Relaxed structures from a DFT study of Pd on C's site in SiC (P63mc)

They can include metastable forms and reference structures, such as a clean host or a free molecule. Learned potentials proposed many of the starting structures, and made any amorphous part.

A periodic cell (C91PdSi92, charge -1, atomic moments summing to 0.4 μB), relaxed in r2SCAN:
184
Lattice="1.5389 7.9964 10.0772 10.7724 7.9964 0 -9.2335 10.6619 0" pbc="T T T"
Si -4.613 8 0.005
Si -1.54 7.99 0.007
Si 1.542 7.988 0.007
Si -3.078 10.666 0.006
Si 0.001 10.658 0.009
Si 3.076 10.66 0.006
Si -1.539 13.331 0.009
Si 4.621 13.333 0.005
Si 0.002 15.99 -0.001
Si 3.086 15.992 0
C 1.578 2.685 1.811
C 9.191 10.678 1.824
C 1.534 18.619 1.834
C -0.004 5.322 1.875
C 3.087 5.333 1.875
C -4.618 7.998 1.891
C -1.542 7.992 1.893
C 1.541 7.988 1.893
C 4.622 7.997 1.885
C 7.701 7.999 1.88
C -6.163 10.662 1.879
C -3.083 10.66 1.893
C -0.003 10.657 1.894
C 3.076 10.657 1.892
C 6.152 10.662 1.882
C -4.61 13.329 1.88
C -1.539 13.327 1.893
C 1.541 13.326 1.888
C 4.621 13.324 1.894
C 7.693 13.328 1.884
C -3.067 16.001 1.877
C 0.002 15.992 1.886
C 3.079 15.995 1.891
Si 10.76 9.773 2.265
Si -1.545 4.432 2.51
Si 1.545 4.438 2.494
Si -3.082 7.106 2.519
Si -0.001 7.098 2.518
Si 3.085 7.103 2.525
Si 6.163 7.111 2.516
Si -4.626 9.775 2.521
Si -1.544 9.771 2.521
Si 1.538 9.767 2.52
Si 4.616 9.772 2.517
Si 7.692 9.777 2.506
Si -6.155 12.442 2.496
Si -3.078 12.441 2.528
Si 0.001 12.438 2.519
Si 3.079 12.437 2.517
Si 6.158 12.436 2.518
Si -4.603 15.11 2.508
Si -1.535 15.105 2.517
Si 1.54 15.104 2.517
Si 4.614 15.104 2.517
Si 0.004 17.766 2.513
Si 3.068 17.771 2.518
C 1.522 4.504 4.367
C -0.005 7.102 4.411
C 3.093 7.112 4.414
C -4.625 9.769 4.415
C -1.545 9.771 4.412
C 1.535 9.768 4.41
C 4.612 9.777 4.409
C 7.665 9.766 4.404
C -6.113 12.388 4.372
C -3.067 12.443 4.417
C 0.007 12.435 4.412
C 3.079 12.437 4.411
C 6.153 12.439 4.413
C 9.212 12.443 4.407
C -4.573 15.126 4.385
C -1.534 15.098 4.412
C 1.538 15.097 4.414
C 4.617 15.099 4.413
C 7.69 15.106 4.413
C -0.022 17.744 4.41
C 3.073 17.746 4.416
C -3.073 17.775 4.411
Pd 1.933 20.653 4.476
Si -0.01 5.322 5.031
Si -1.539 7.995 5.031
Si 1.544 7.984 5.029
Si 4.621 7.999 5.032
Si -3.086 10.668 5.032
Si -0.003 10.658 5.03
Si 3.072 10.658 5.029
Si 6.141 10.664 5.035
Si -1.535 13.324 5.032
Si 1.541 13.322 5.035
Si 4.616 13.326 5.033
Si 7.683 13.334 5.039
Si -3.065 15.998 5.031
Si -0.004 15.974 5.041
Si 3.075 15.976 5.042
Si 6.153 15.995 5.035
Si 4.606 18.65 5.039
Si -1.542 18.657 5.039
Si 9.127 10.685 5.096
Si -4.618 13.365 5.07
Si -6.118 15.971 5.066
Si 1.506 18.541 5.111
Si -7.016 13.719 5.356
C 1.537 7.996 6.915
C -3.078 10.654 6.918
C -0.003 10.662 6.916
C 3.079 10.663 6.915
C 6.154 10.665 6.921
C -1.528 13.329 6.919
C 1.543 13.327 6.921
C 4.62 13.33 6.918
C 7.694 13.33 6.928
C 10.776 13.318 6.92
C -3.074 15.995 6.927
C 0 15.984 6.931
C 3.078 15.986 6.932
C 6.155 15.994 6.924
C 9.234 15.989 6.916
C -4.607 18.667 6.918
C -1.539 18.658 6.929
C 4.614 18.661 6.93
C -4.567 13.311 6.964
C -6.14 16.037 6.958
C 1.53 18.62 6.981
C -0.032 21.329 6.97
C 3.073 21.318 7.055
Si 0 8.883 7.541
Si 3.08 8.881 7.543
Si 1.538 11.55 7.544
Si -1.547 11.554 7.542
Si 4.62 11.555 7.544
Si 7.698 16.88 7.55
Si 7.678 11.56 7.576
Si -3.06 14.212 7.569
Si 0.002 14.209 7.556
Si 3.081 14.21 7.557
Si 6.157 14.22 7.556
Si 9.241 14.215 7.552
Si -7.687 16.882 7.555
Si -4.61 16.898 7.567
Si -1.538 16.88 7.561
Si 1.536 16.857 7.584
Si 4.616 16.881 7.559
Si -0.005 19.541 7.575
Si 3.071 19.537 7.579
Si 6.167 19.546 7.566
Si -3.078 19.552 7.556
Si 1.529 22.208 7.575
Si 4.659 22.233 7.553
C 3.082 8.88 9.431
C -1.555 11.558 9.427
C 1.537 11.552 9.431
C 4.631 11.56 9.422
C 0.001 14.213 9.449
C 3.081 14.212 9.45
C 6.161 14.221 9.447
C 9.238 14.217 9.444
C 7.695 16.883 9.445
C 10.768 16.879 9.431
C 3.079 24.864 9.439
C -3.069 14.224 9.461
C -4.605 16.887 9.458
C -1.533 16.885 9.457
C 1.54 16.868 9.473
C 4.616 16.88 9.454
C 0.001 19.548 9.465
C 3.078 19.539 9.468
C 6.151 19.546 9.46
C -3.074 19.554 9.451
C -1.541 22.221 9.462
C 1.535 22.213 9.463
C 4.639 22.222 9.472
Si 1.538 7.985 10.042
Si -0.014 10.665 10.035
Si 3.09 10.666 10.03
Si -1.54 13.327 10.073
Si 1.538 13.323 10.067
Si 4.625 13.328 10.069
Si 7.7 13.334 10.074
Si 6.158 15.995 10.075
Si 9.235 15.994 10.065
Si -4.615 18.661 10.07
Si 7.69 18.66 10.07
Si -3.076 21.331 10.076
Si 3.09 21.329 10.071

A periodic cell (C91PdSi92, charge +1, atomic moments summing to 0.4 μB), relaxed in r2SCAN:
184
Lattice="1.5389 7.9964 10.0772 10.7724 7.9964 0 -9.2335 10.6619 0" pbc="T T T"
Si 6.154 5.334 0.003
Si -4.618 7.995 0.003
Si -1.545 7.985 0.013
Si 1.543 7.985 0.013
Si 4.617 7.995 0.001
Si -3.08 10.659 0.005
Si -0.001 10.654 0.002
Si 3.078 10.659 0.003
Si -4.617 13.327 0
Si -1.539 13.326 0.003
Si 4.62 13.324 0.001
C 1.561 2.685 1.848
C 9.209 10.682 1.848
C 0 5.331 1.89
C 3.085 5.332 1.886
C -4.62 7.996 1.89
C -1.544 7.991 1.896
C 1.542 7.991 1.895
C 4.62 7.995 1.889
C 7.696 7.997 1.885
C -6.158 10.664 1.887
C -3.081 10.659 1.891
C -0.002 10.656 1.888
C 3.077 10.658 1.888
C 6.152 10.661 1.883
C -4.615 13.328 1.887
C -1.539 13.323 1.887
C 1.539 13.32 1.882
C 4.616 13.323 1.887
C 7.687 13.329 1.886
C -3.075 15.994 1.89
C 0 15.987 1.881
C 3.076 15.988 1.883
C 1.538 18.643 1.856
Si 10.771 9.804 2.316
Si -1.546 4.455 2.506
Si 1.546 4.456 2.506
Si -3.084 7.109 2.522
Si -0.001 7.11 2.522
Si 3.082 7.109 2.52
Si 6.156 7.107 2.52
Si -4.618 9.772 2.521
Si -1.541 9.77 2.52
Si 1.538 9.77 2.519
Si 4.614 9.771 2.517
Si 7.686 9.774 2.504
Si -6.148 12.441 2.508
Si -3.075 12.435 2.518
Si 0 12.433 2.516
Si 3.077 12.434 2.515
Si 6.152 12.437 2.516
Si -4.612 15.104 2.518
Si -1.54 15.097 2.517
Si 1.538 15.092 2.508
Si 4.617 15.098 2.516
Si -0.005 17.761 2.498
Si 3.081 17.762 2.499
C 1.554 4.481 4.405
C -0.002 7.11 4.415
C 3.084 7.117 4.414
C -4.621 9.772 4.415
C -1.543 9.77 4.413
C 1.534 9.77 4.412
C 4.609 9.771 4.412
C 7.667 9.776 4.405
C -6.127 12.444 4.41
C -3.073 12.429 4.412
C -0.001 12.428 4.41
C 3.078 12.43 4.41
C 6.153 12.435 4.412
C 9.217 12.477 4.404
C -4.611 15.107 4.413
C -1.553 15.079 4.41
C 1.538 15.075 4.401
C 4.629 15.081 4.41
C 7.686 15.113 4.415
C -0.053 17.729 4.388
C 3.128 17.732 4.389
C -3.078 17.771 4.415
Pd 1.539 20.042 4.53
Si -0.001 5.345 5.04
Si -1.542 7.998 5.035
Si 1.539 7.998 5.034
Si 4.619 8 5.037
Si -3.08 10.654 5.036
Si -0.004 10.655 5.034
Si 3.07 10.657 5.034
Si 6.129 10.667 5.039
Si -4.585 13.334 5.042
Si -1.538 13.309 5.036
Si 1.538 13.305 5.035
Si 4.614 13.313 5.037
Si 7.67 13.352 5.041
Si -6.132 16.018 5.04
Si -3.073 15.992 5.04
Si 6.15 15.994 5.04
Si -1.551 18.658 5.044
Si 4.629 18.659 5.045
Si 9.091 10.769 5.09
Si -0.015 15.927 5.052
Si 3.09 15.928 5.052
Si 3.22 21.432 5.092
Si 1.537 17.919 5.318
C 1.539 7.992 6.921
C -3.082 10.656 6.922
C -0.005 10.657 6.922
C 3.076 10.657 6.921
C 6.153 10.66 6.925
C -4.61 13.327 6.928
C -1.54 13.318 6.923
C 1.538 13.32 6.924
C 4.617 13.32 6.924
C 7.687 13.331 6.928
C 10.77 13.329 6.922
C -6.148 15.996 6.926
C -3.077 15.991 6.927
C -0.015 15.97 6.945
C 3.092 15.97 6.946
C 6.153 15.992 6.927
C 9.229 15.99 6.922
C -4.612 18.658 6.923
C -1.536 18.654 6.927
C 4.614 18.654 6.927
C 1.539 18.648 7.019
C -0.014 21.336 6.953
C 3.092 21.336 6.953
Si -0.004 8.88 7.545
Si 3.08 8.881 7.547
Si -1.546 11.545 7.548
Si 1.535 11.545 7.548
Si -7.691 16.878 7.55
Si 4.615 11.548 7.551
Si 7.672 11.563 7.577
Si -3.071 14.214 7.56
Si -0.006 14.195 7.567
Si 3.08 14.196 7.567
Si 6.149 14.218 7.561
Si 9.229 14.218 7.557
Si 1.538 16.825 7.606
Si -4.61 16.885 7.559
Si -1.543 16.872 7.569
Si 4.62 16.873 7.568
Si 7.692 16.879 7.556
Si -3.079 19.546 7.559
Si -0.015 19.547 7.574
Si 3.093 19.546 7.573
Si 6.158 19.545 7.559
Si 1.539 22.224 7.565
Si 4.641 22.224 7.576
C 3.079 8.883 9.44
C 1.537 11.548 9.441
C -1.551 11.551 9.438
C 4.625 11.552 9.439
C 7.693 16.879 9.45
C 10.769 16.878 9.439
C 3.078 24.868 9.44
C -3.078 14.216 9.453
C -0.002 14.206 9.458
C 3.078 14.206 9.458
C 6.155 14.216 9.454
C 9.233 14.213 9.45
C -4.616 16.882 9.453
C -1.539 16.879 9.459
C 1.538 16.859 9.484
C 4.615 16.879 9.459
C -3.077 19.547 9.452
C -0.004 19.545 9.459
C 3.079 19.544 9.457
C 6.153 19.545 9.45
C -1.542 22.214 9.462
C 1.539 22.209 9.45
C 4.623 22.212 9.459
Si 1.538 7.986 10.038
Si -0.015 10.667 10.035
Si 3.089 10.668 10.036
Si -1.544 13.324 10.074
Si 1.538 13.322 10.076
Si 4.621 13.325 10.075
Si 9.231 15.991 10.07
Si -4.616 18.659 10.072
Si 7.69 18.656 10.071
Si 3.079 21.32 10.076
Si 1.538 23.985 10.071
Si 4.619 23.987 10.074

A periodic cell (C47PdSi48), relaxed in r2SCAN:
96
Lattice="0 0 10.0772 9.2335 5.3309 0 0 10.6619 0" pbc="T T T"
Si 4.61 2.679 0.007
Si 3.075 5.339 0.006
Si 6.147 5.338 0.016
Si 1.525 7.993 0.012
Si 4.594 8.007 0.026
Si 3.063 10.67 0.008
Si 6.134 10.674 0.027
Si 9.222 10.664 0.013
Si 7.687 13.325 0.012
C 1.64 2.729 1.79
C 9.231 15.901 1.808
C 4.624 2.677 1.895
C 3.082 5.345 1.893
C 6.156 5.342 1.91
C 1.532 7.99 1.9
C 4.601 8.005 1.909
C 7.644 8.027 1.861
C 3.061 10.672 1.901
C 6.141 10.672 1.91
C 9.223 10.657 1.907
C 7.687 13.321 1.899
Si 0.065 1.765 1.969
Si 3.079 1.795 2.517
Si 1.546 4.447 2.512
Si 4.612 4.45 2.528
Si 3.067 7.114 2.526
Si 6.142 7.122 2.534
Si 1.522 9.768 2.524
Si 4.598 9.782 2.533
Si 7.675 9.773 2.537
Si 6.148 12.444 2.526
Si 9.224 12.438 2.53
Si 7.695 15.099 2.518
Pd 9.045 7.174 4.182
C 3.088 1.785 4.417
C 7.67 4.43 4.424
C 1.533 4.462 4.416
C 4.606 4.452 4.423
C 3.054 7.115 4.419
C 6.095 7.116 4.439
C 1.531 9.759 4.425
C 4.592 9.783 4.429
C 7.657 9.804 4.439
C 6.141 12.447 4.42
C 9.214 12.436 4.426
Si 4.619 2.68 5.048
Si 3.076 5.348 5.046
Si 3.057 10.672 5.047
Si 1.631 2.725 5.108
Si 6.141 5.337 5.056
Si 1.522 7.979 5.051
Si 4.562 8.013 5.059
Si 6.111 10.691 5.061
Si 9.219 10.662 5.054
Si 7.675 13.311 5.051
Si 9.219 15.852 5.149
Si 7.426 8.137 5.267
C 4.609 2.676 6.928
C 3.067 5.345 6.927
C 6.138 5.337 6.939
C 1.523 7.992 6.933
C 4.587 8.009 6.946
C 3.061 10.668 6.93
C 6.127 10.677 6.946
C 9.215 10.666 6.935
C 7.677 13.323 6.934
C 1.539 2.68 6.963
C 9.216 15.968 6.991
C 7.623 8.032 7.071
Si 1.533 0.889 7.568
Si 3.092 3.579 7.565
Si 6.147 3.558 7.573
Si 1.526 6.219 7.57
Si 4.602 6.232 7.575
Si 7.669 6.219 7.588
Si 3.05 8.892 7.575
Si 6.09 8.921 7.63
Si 9.217 8.902 7.58
Si 4.594 11.568 7.574
Si 7.674 11.551 7.577
Si 9.219 14.184 7.584
C 1.541 0.89 9.441
C 3.101 3.581 9.427
C 9.224 14.183 9.444
C 6.155 3.56 9.467
C 1.532 6.218 9.464
C 4.612 6.235 9.468
C 7.675 6.216 9.459
C 3.058 8.891 9.468
C 6.111 8.911 9.489
C 9.228 8.903 9.454
C 7.678 11.548 9.47
C 4.602 11.565 9.467
Si 1.558 2.686 10.027
Si 9.225 15.974 10.036
Si 7.677 8.005 10.063

A periodic cell (C47PdSi48, charge -1, atomic moments summing to 0.5 μB), relaxed in r2SCAN:
96
Lattice="0 0 10.0772 9.2335 5.3309 0 0 10.6619 0" pbc="T T T"
Si 4.622 2.682 -0.001
Si 4.609 8.011 0.001
Si 6.144 10.671 0.001
C 1.62 2.716 1.804
C 7.617 8.04 1.815
C 9.231 15.894 1.798
C 4.632 2.675 1.883
C 3.086 5.346 1.882
C 6.162 5.343 1.89
C 1.538 7.992 1.882
C 4.604 8.006 1.885
C 3.067 10.673 1.886
C 6.146 10.673 1.885
C 9.23 10.656 1.889
C 7.693 13.32 1.879
Si 0.002 1.76 1.959
Si 3.081 1.799 2.509
Si 1.552 4.444 2.509
Si 4.618 4.451 2.514
Si 3.073 7.117 2.511
Si 6.147 7.126 2.52
Si 1.522 9.771 2.51
Si 4.607 9.781 2.515
Si 7.678 9.767 2.512
Si 6.157 12.441 2.511
Si 9.23 12.438 2.514
Si 7.7 15.098 2.51
Pd 0.042 1.887 4.193
C 1.567 4.509 4.405
C 4.616 4.452 4.406
C 3.063 7.133 4.404
C 6.076 7.113 4.418
C 1.527 9.772 4.409
C 4.602 9.784 4.409
C 7.678 9.776 4.413
C 3.146 12.442 4.403
C 6.165 12.431 4.404
C 9.225 12.434 4.408
C 7.662 15.062 4.407
Si 6.15 5.335 5.03
Si 3.095 5.363 5.036
Si 1.526 7.989 5.031
Si 4.569 8.018 5.036
Si 3.063 10.675 5.027
Si 6.134 10.674 5.034
Si 9.231 10.655 5.03
Si 4.646 13.341 5.036
Si 7.686 13.302 5.032
Si 9.184 15.887 5.104
Si 1.79 2.813 5.176
Si 7.502 8.046 5.162
C 4.629 2.678 6.92
C 6.148 5.337 6.916
C 3.085 5.352 6.92
C 1.534 7.995 6.915
C 4.601 8.013 6.924
C 3.072 10.671 6.912
C 6.142 10.674 6.92
C 9.23 10.665 6.915
C 7.692 13.322 6.918
C 1.576 2.696 7.01
C 7.648 8.02 6.998
C 9.226 15.973 6.965
Si 1.542 0.895 7.553
Si 3.115 3.585 7.574
Si 6.164 3.559 7.556
Si 1.541 6.222 7.554
Si 4.617 6.238 7.558
Si 7.682 6.22 7.558
Si 3.063 8.894 7.556
Si 6.118 8.914 7.584
Si 9.23 8.897 7.557
Si 7.688 11.549 7.555
Si 4.61 11.568 7.554
Si 9.231 14.193 7.562
C 3.115 3.584 9.439
C 1.542 6.221 9.449
C 7.681 6.216 9.43
C 0.001 8.861 9.425
C 3.069 8.894 9.45
C 6.125 8.911 9.444
C 9.232 8.906 9.433
C 1.551 11.55 9.428
C 4.612 11.567 9.449
C 7.689 11.551 9.449
C 6.167 3.563 9.45
C 4.622 6.237 9.451
Si 1.552 2.68 10.032
Si 7.687 8.004 10.039
Si 9.232 15.988 10.031
Si 3.086 5.341 10.076
Si 6.159 5.341 10.075
Si 1.533 7.998 10.072
Si 3.071 10.673 10.071
Si 9.231 10.663 10.072
Si 7.699 13.328 10.071

A periodic cell (C47PdSi48, charge -1, atomic moments summing to 0.5 μB), relaxed in r2SCAN:
96
Lattice="0 0 10.0772 9.2335 5.3309 0 0 10.6619 0" pbc="T T T"
Si 4.63 2.687 0.002
Si 3.094 5.348 0.001
Si 6.165 5.344 0.002
Si 4.606 8.017 0.01
Si 6.145 10.682 0.009
C 1.605 2.7 1.798
C 7.667 8.017 1.827
C 0.008 10.597 1.797
C 4.637 2.677 1.886
C 0.006 5.33 1.886
C 3.092 5.348 1.885
C 6.166 5.342 1.888
C 1.543 7.997 1.884
C 4.611 8.007 1.891
C 3.075 10.675 1.882
C 6.155 10.675 1.891
C 7.702 13.327 1.882
Si 0.043 1.746 2.202
Si 3.088 1.795 2.509
Si 1.556 4.443 2.504
Si 4.626 4.453 2.519
Si 0.003 7.109 2.518
Si 3.078 7.12 2.524
Si 6.158 7.122 2.52
Si 1.532 9.777 2.51
Si 4.612 9.785 2.518
Si 7.692 9.766 2.507
Si 6.167 12.446 2.522
Si 7.706 15.109 2.508
C 1.573 4.497 4.401
C 4.623 4.454 4.412
C 3.054 7.136 4.414
C 6.036 7.096 4.404
Pd 9.099 7.367 4.371
C 1.536 9.775 4.407
C 4.602 9.789 4.41
C 7.688 9.797 4.399
C 3.165 12.442 4.4
C 6.175 12.441 4.413
C 9.228 12.436 4.412
C 7.681 15.085 4.405
Si 0.007 5.321 5.033
Si 6.158 5.34 5.032
Si 3.099 5.366 5.036
Si 1.524 7.996 5.033
Si 4.569 8.026 5.049
Si 3.069 10.68 5.028
Si 6.137 10.669 5.047
Si 4.656 13.344 5.037
Si 7.697 13.316 5.032
Si 1.789 2.781 5.141
Si 9.214 15.938 5.07
Si 7.279 8.167 5.268
C 4.634 2.685 6.921
C -0.001 5.334 6.919
C 6.159 5.346 6.923
C 3.09 5.356 6.921
C 1.534 8.002 6.918
C 4.593 8.016 6.939
C 3.075 10.677 6.918
C 6.144 10.691 6.934
C 7.698 13.333 6.918
C 9.232 15.988 6.949
C 1.585 2.697 6.992
C 7.64 8.031 7.071
Si 1.542 0.905 7.551
Si 0.005 3.561 7.558
Si 3.117 3.589 7.566
Si 6.169 3.565 7.555
Si 1.544 6.226 7.552
Si 4.62 6.244 7.561
Si 7.696 6.231 7.567
Si 0.001 8.878 7.551
Si 3.062 8.898 7.56
Si 6.111 8.925 7.593
Si 4.613 11.578 7.559
Si 7.691 11.559 7.558
C 1.543 0.9 9.434
C 0.007 3.57 9.444
C 3.123 3.591 9.44
C 6.172 3.567 9.45
C 1.548 6.225 9.448
C 7.694 6.224 9.447
C 0.004 8.866 9.424
C 4.629 6.242 9.456
C 3.067 8.9 9.453
C 6.114 8.925 9.466
C 4.611 11.574 9.453
C 7.695 11.554 9.452
Si 1.571 2.693 10.026
Si 7.676 8.019 10.039
Si 0.002 10.647 10.029
Si 0.005 5.335 10.073
Si 1.536 8 10.074
Si 3.071 10.679 10.072
Si 7.702 13.331 10.073

A periodic cell (C47PdSi48, charge +2), relaxed in HSE06:
96
Lattice="0 0 10.0772 9.2335 5.3309 0 0 10.6619 0" pbc="T T T"
Si 3.086 5.34 0.002
Si 6.155 5.33 -0.001
Si 1.545 7.986 0.001
Si 4.607 7.998 0.002
Si 6.15 10.671 0.001
Si 4.629 13.329 0.002
Si 7.691 13.317 0.003
C 1.571 2.684 1.844
C 7.666 8.013 1.845
C 0.001 10.628 1.845
C 4.623 2.669 1.886
C 0.001 5.328 1.892
C 3.084 5.334 1.886
C 6.16 5.332 1.894
C 1.539 7.99 1.885
C 4.613 8 1.887
C 3.076 10.663 1.892
C 6.151 10.664 1.885
C 7.696 13.321 1.887
Si 0.002 1.779 2.193
Si 4.618 4.443 2.514
Si 1.547 4.453 2.501
Si 0 7.106 2.514
Si 3.078 7.109 2.509
Si 6.143 7.109 2.502
Si 1.544 9.761 2.499
Si 4.615 9.774 2.514
Si 7.686 9.784 2.5
Si 3.091 12.44 2.501
Si 6.156 12.438 2.509
Si 7.69 15.092 2.502
C 4.624 4.446 4.41
C 1.561 4.484 4.402
C 0 7.102 4.41
C 3.079 7.111 4.402
C 6.111 7.106 4.405
Pd 9.219 7.091 4.436
C 1.57 9.733 4.402
C 4.612 9.775 4.41
C 7.675 9.82 4.402
C 3.124 12.436 4.402
C 6.157 12.435 4.402
C 7.67 15.064 4.405
Si 0.003 5.338 5.045
Si 6.152 5.328 5.048
Si 3.112 5.359 5.044
Si 1.549 7.949 5.045
Si 4.572 8.011 5.042
Si 3.087 10.66 5.045
Si 6.12 10.693 5.044
Si 4.657 13.342 5.044
Si 7.685 13.279 5.043
Si 1.81 2.822 5.148
Si 7.41 8.166 5.156
Si 0.004 10.32 5.16
C 0.002 5.333 6.922
C 3.086 5.336 6.925
C 6.155 5.329 6.924
C 1.542 7.988 6.925
C 4.61 7.999 6.924
C 3.081 10.661 6.922
C 6.15 10.667 6.925
C 4.626 13.33 6.925
C 7.694 13.318 6.924
C 1.561 2.677 6.969
C 7.676 8.008 6.972
C 0.002 10.638 6.972
Si 0.003 3.574 7.561
Si 3.121 3.578 7.585
Si 1.545 6.214 7.564
Si 4.621 6.226 7.565
Si 7.679 6.209 7.561
Si 0.002 8.836 7.587
Si 3.074 8.884 7.564
Si 6.116 8.909 7.586
Si 1.559 11.541 7.56
Si 7.693 11.545 7.564
Si 4.616 11.556 7.564
Si 6.164 14.214 7.565
C 0.002 3.556 9.444
C 7.695 6.219 9.444
C 1.543 11.55 9.444
C 3.102 3.567 9.457
C 1.543 6.214 9.453
C 4.623 6.225 9.454
C 0.002 8.86 9.457
C 3.074 8.887 9.453
C 6.135 8.898 9.456
C 7.695 11.544 9.453
C 4.615 11.556 9.453
C 6.165 14.217 9.454
Si 1.56 2.677 10.026
Si 7.676 8.008 10.025
Si 0.001 10.639 10.025
Si 0.001 5.333 10.075
Si 3.081 10.661 10.076

A periodic cell (C47PdSi48, charge +1, net moment 1 μB), relaxed in HSE06:
96
Lattice="0 0 10.0772 9.2335 5.3309 0 0 10.6619 0" pbc="T T T"
Si 1.544 7.993 0.005
Si 7.689 13.325 0.005
C 1.562 2.698 1.849
C 7.672 8.027 1.85
C -0.001 0 1.859
C 4.62 2.679 1.883
C -0.001 5.339 1.881
C 3.085 5.345 1.882
C 6.157 5.345 1.887
C 1.541 8.001 1.888
C 4.614 8.011 1.883
C 3.075 10.676 1.886
C 6.149 10.674 1.881
C 7.692 13.332 1.889
Si 0.001 1.823 2.318
Si 3.084 1.791 2.504
Si 7.69 4.447 2.499
Si 1.545 4.466 2.502
Si 4.618 4.453 2.514
Si 3.081 7.118 2.513
Si 6.148 7.121 2.506
Si 1.539 9.778 2.498
Si 4.613 9.785 2.514
Si 7.687 9.795 2.502
Si 6.151 12.446 2.513
Si 9.232 12.443 2.509
C 3.101 1.793 4.403
C 7.644 4.415 4.39
C 1.554 4.487 4.4
C 4.622 4.451 4.41
C 3.091 7.108 4.407
C 6.131 7.123 4.406
C 1.586 9.75 4.387
C 4.61 9.783 4.41
C 7.681 9.815 4.4
C 6.145 12.429 4.405
C 9.232 12.431 4.402
Pd 0 1.376 4.526
Si 4.638 2.683 5.039
Si 0.001 5.34 5.037
Si 3.101 5.349 5.037
Si 6.148 5.345 5.042
Si 1.554 7.949 5.048
Si 4.594 8.014 5.038
Si 3.085 10.677 5.04
Si 6.132 10.68 5.038
Si 7.677 13.277 5.047
Si 1.672 2.778 5.079
Si 7.56 8.109 5.081
Si 9.232 15.261 5.317
C 1.551 2.686 6.94
C 4.621 2.674 6.923
C 0 5.339 6.921
C 3.085 5.338 6.921
C 6.157 5.338 6.923
C 1.553 7.986 6.939
C 4.613 8.006 6.922
C 7.682 8.017 6.943
C 3.075 10.669 6.921
C 6.148 10.669 6.922
C 7.68 13.317 6.939
C 9.232 15.99 7.014
Si 1.554 0.9 7.56
Si 0.001 3.572 7.555
Si 3.102 3.574 7.564
Si 6.156 3.558 7.564
Si 1.548 6.214 7.564
Si 4.618 6.232 7.557
Si 7.68 6.23 7.562
Si 0 8.836 7.6
Si 3.079 8.89 7.564
Si 6.133 8.905 7.565
Si 7.687 11.546 7.564
Si 4.615 11.562 7.557
C 1.544 0.9 9.446
C 0.001 3.563 9.441
C 3.094 3.571 9.446
C 4.619 6.233 9.449
C 7.69 6.231 9.447
C 6.142 8.901 9.445
C 4.616 11.563 9.449
C 6.161 3.565 9.455
C 1.542 6.22 9.453
C 0.001 8.868 9.474
C 3.074 8.896 9.454
C 7.693 11.551 9.453
Si 1.554 2.685 10.04
Si 7.68 8.015 10.04
Si 0 10.659 10.042
Si 4.623 2.676 10.074
Si 0 5.337 10.071
Si 3.084 5.343 10.073
Si 6.153 5.342 10.074
Si 4.611 8.008 10.074
Si 3.079 10.673 10.073
Si 6.149 10.674 10.073

A periodic cell (C47PdSi48), relaxed in HSE06:
96
Lattice="0 0 10.0772 9.2335 5.3309 0 0 10.6619 0" pbc="T T T"
Si 7.696 13.328 -0.001
C 9.232 5.333 1.848
C 1.562 2.699 1.85
C 4.622 2.68 1.885
C -0.001 5.336 1.875
C 3.084 5.347 1.884
C 6.152 5.349 1.88
C 1.54 8.005 1.884
C 4.612 8.013 1.885
C 7.674 8.026 1.853
C 3.079 10.681 1.879
C 6.15 10.676 1.884
C 7.693 13.335 1.884
Si 0.002 1.82 2.344
Si 3.086 1.793 2.506
Si 1.543 4.467 2.504
Si 4.618 4.457 2.517
Si 7.689 4.455 2.499
Si 3.075 7.123 2.523
Si 6.146 7.122 2.509
Si 1.54 9.786 2.496
Si 4.612 9.788 2.517
Si 7.689 9.795 2.505
Si 9.232 12.442 2.508
Si 6.158 12.45 2.523
C 3.109 1.798 4.404
C 7.631 4.441 4.373
C 1.551 4.479 4.4
C 4.619 4.456 4.411
C 3.076 7.119 4.414
C 6.125 7.128 4.407
C 1.593 9.782 4.368
C 4.612 9.789 4.41
C 7.686 9.802 4.402
C 6.162 12.437 4.413
C 9.232 12.409 4.387
Pd 0.009 1.305 4.538
Si 4.648 2.685 5.037
Si 0 5.336 5.033
Si 6.149 5.35 5.036
Si 3.093 5.354 5.035
Si 4.588 8.017 5.037
Si 3.083 10.682 5.034
Si 6.141 10.682 5.036
Si 1.654 2.76 5.067
Si 1.51 7.981 5.067
Si 7.583 8.084 5.071
Si 7.719 13.309 5.065
Si 9.23 15.177 5.354
C 1.552 2.691 6.934
C 4.62 2.675 6.922
C 0 5.34 6.922
C 3.086 5.335 6.92
C 6.158 5.34 6.923
C 4.615 8.008 6.922
C 7.68 8.021 6.939
C 3.072 10.67 6.921
C 6.147 10.667 6.921
C 9.23 5.352 7.033
C 1.572 7.972 6.958
C 7.66 13.305 6.959
Si 1.547 0.906 7.56
Si 0.001 3.569 7.551
Si 3.1 3.573 7.557
Si 6.156 3.556 7.565
Si 1.554 6.213 7.567
Si 4.617 6.234 7.553
Si 7.685 6.237 7.563
Si 0 8.843 7.553
Si 3.08 8.886 7.565
Si 6.136 8.903 7.559
Si 7.682 11.547 7.566
Si 4.615 11.562 7.553
C 1.547 0.902 9.448
C 0.001 3.558 9.439
C 3.093 3.57 9.444
C 4.614 6.236 9.447
C 7.686 6.233 9.449
C 6.142 8.901 9.445
C 4.618 11.565 9.446
C 6.159 3.568 9.457
C 1.54 6.215 9.457
C 0.001 8.864 9.458
C 3.076 8.899 9.457
C 7.693 11.547 9.456
Si 1.553 2.682 10.043
Si 7.681 8.013 10.045
Si 9.232 15.984 10.034
Si 4.624 2.678 10.075
Si -0.001 5.333 10.069
Si 3.081 5.343 10.075
Si 6.15 5.345 10.072
Si 1.537 7.996 10.076
Si 4.609 8.01 10.075
Si 3.081 10.676 10.071
Si 6.151 10.674 10.074
